Relaxed surfaces of YCaO2 (P4/mmm)

Miller indices refer to the conventional cell with roughly a = 3.4 Å, c = 4.8 Å. A slab's termination, or an adsorbate's site, needn't be the most stable one. Unless it was free, the lattice is the bulk crystal's, which may come from another functional.

A (001) slab with CaO beyond the crystal's formula (Ca3O5Y2), relaxed in r2SCAN+rVV10:
10
Lattice="3.3729 0 0 0 3.3729 0 0 0 24.8203" pbc="T T F"
Ca 1.686 1.686 7.483
O 0 0 7.786
Y 0 0 10.022
O 1.686 1.686 9.976
O 0 0 12.41
Ca 1.686 1.686 12.41
Y 0 0 14.798
O 1.686 1.686 14.844
O 0 0 17.034
Ca 1.686 1.686 17.337

A (001) slab with YO beyond the crystal's formula (Ca2O5Y3), relaxed in r2SCAN+rVV10:
10
Lattice="3.3729 0 0 0 3.3729 0 0 0 24.8203" pbc="T T F"
Y 0 0 7.636
O 1.686 1.686 7.713
O 0 0 9.963
Ca 1.686 1.686 10.045
Y 0 0 12.41
O 1.686 1.686 12.41
Ca 1.686 1.686 14.776
O 0 0 14.857
O 1.686 1.686 17.107
Y 0 0 17.184

A (001) slab with Ca2 beyond the crystal's formula (Ca8O12Y6), relaxed in r2SCAN+rVV10:
26
Lattice="3.3729 0 0 0 6.7457 0 0 0 29.5804" pbc="T T F"
Ca 1.686 1.766 7.424
Ca 1.686 4.979 7.424
O 0 3.373 7.743
Y 0 0 10.001
O 1.686 1.725 10.016
Y 0 3.373 10.006
O 1.686 5.021 10.016
O 0 0 12.416
Ca 1.686 1.676 12.399
O 0 3.373 12.421
Ca 1.686 5.07 12.399
Y 0 0 14.79
O 1.686 1.699 14.79
Y 0 3.373 14.79
O 1.686 5.047 14.79
O 0 0 17.164
Ca 1.686 1.676 17.181
O 0 3.373 17.16
Ca 1.686 5.07 17.181
Y 0 0 19.579
O 1.686 1.725 19.565
Y 0 3.373 19.574
O 1.686 5.021 19.565
O 0 3.373 21.837
Ca 1.686 1.766 22.156
Ca 1.686 4.979 22.156
